Relaxed crystal structures

LiNb3Cl8 (Cmce), relaxed in r2SCAN:
{"group": "Cmce", "cell": {"a": 12.883, "b": 13.3, "c": 13.505}, "sites": [["Li", "8f", 0, 0.0814, 0.0863], ["Nb", "8d", 0.3397, 0, 0], ["Nb", "8f", 0, 0.0907, 0.3776], ["Nb", "8f", 0, 0.1246, 0.5898], ["Cl", "8d", 0.1343, 0, 0], ["Cl", "8f", 0, 0.0406, 0.7527], ["Cl", "8f", 0, 0.206, 0.207], ["Cl", "8f", 0, 0.2439, 0.96], ["Cl", "16g", 0.1876, 0.1093, 0.3566], ["Cl", "16g", 0.188, 0.147, 0.6071]]}

CsLiCl2 (P4/nmm), relaxed in r2SCAN:
{"group": "P4/nmm", "origin": 2, "cell": {"a": 4.91, "c": 9.468}, "sites": [["Cs", "2c", 0.25, 0.25, 0.3022], ["Li", "2c", 0.25, 0.25, 0.919], ["Cl", "2a", 0.75, 0.25, 0], ["Cl", "2c", 0.25, 0.25, 0.6717]]}

Li2CdCl4 (Imma), relaxed in r2SCAN:
{"group": "Imma", "cell": {"a": 7.45, "b": 7.667, "c": 10.56}, "sites": [["Li", "4c", 0.25, 0.25, 0.25], ["Li", "4e", 0, 0.25, 0.6407], ["Cd", "4a", 0, 0, 0], ["Cl", "8h", 0, 0.0174, 0.2448], ["Cl", "8i", 0.2467, 0.25, 0.0035]]}

RbLiCl2 (Cmcm), relaxed in r2SCAN:
{"group": "Cmcm", "cell": {"a": 4.126, "b": 14.446, "c": 7.191}, "sites": [["Rb", "4c", 0, 0.3706, 0.25], ["Li", "4c", 0, 0.1039, 0.25], ["Cl", "4a", 0, 0, 0], ["Cl", "4c", 0, 0.6897, 0.25]]}

CsLi2Cl3 (Pbcn), relaxed in r2SCAN:
{"group": "Pbcn", "cell": {"a": 12.424, "b": 7.4, "c": 6.797}, "sites": [["Cs", "4c", 0, 0.192, 0.25], ["Li", "8d", 0.1858, 0.3538, 0.7411], ["Cl", "4c", 0, 0.6809, 0.25], ["Cl", "8d", 0.2468, 0.1028, 0.562]]}

Li2BeCl4 (Pnma), relaxed in r2SCAN:
{"group": "Pnma", "cell": {"a": 12.469, "b": 7.302, "c": 5.79}, "sites": [["Li", "4a", 0, 0, 0], ["Li", "4c", 0.2318, 0.25, 0.4904], ["Be", "4c", 0.4113, 0.25, 0.897], ["Cl", "4c", 0.0634, 0.25, 0.7387], ["Cl", "4c", 0.4097, 0.25, 0.243], ["Cl", "8d", 0.1633, 0.527, 0.2575]]}

Cs2LiCl3 (Cmcm), relaxed in r2SCAN:
{"group": "Cmcm", "cell": {"a": 4.22, "b": 23.265, "c": 7.745}, "sites": [["Cs", "4c", 0, 0.0033, 0.25], ["Cs", "4c", 0, 0.8223, 0.25], ["Li", "4c", 0, 0.6481, 0.25], ["Cl", "4c", 0, 0.2017, 0.25], ["Cl", "8f", 0, 0.4114, 0.5004]]}
